Relaxed crystal structures

Ba2As (I-42d), relaxed in r2SCAN+rVV10:
{"group": "I-42d", "cell": {"a": 9.811, "c": 10.201}, "sites": [["Ba", "16e", 0.072, 0.3149, 0.9333], ["As", "8d", 0.3728, 0.25, 0.125]]}

Ba2Sb (I-42d), relaxed in r2SCAN+rVV10:
{"group": "I-42d", "cell": {"a": 10.251, "c": 10.729}, "sites": [["Ba", "16e", 0.0751, 0.3154, 0.9374], ["Sb", "8d", 0.3728, 0.25, 0.125]]}

Ba2As (Pnma), relaxed in r2SCAN+rVV10:
{"group": "Pnma", "cell": {"a": 7.965, "b": 5.074, "c": 10.777}, "sites": [["Ba", "4c", 0.6365, 0.25, 0.0664], ["Ba", "4c", 0.5532, 0.25, 0.6739], ["As", "4c", 0.2212, 0.25, 0.1267]]}

Ba2Sb (Pnma), relaxed in r2SCAN+rVV10:
{"group": "Pnma", "cell": {"a": 8.333, "b": 5.305, "c": 11.277}, "sites": [["Ba", "4c", 0.641, 0.25, 0.0616], ["Ba", "4c", 0.5603, 0.25, 0.6807], ["Sb", "4c", 0.2196, 0.25, 0.1284]]}
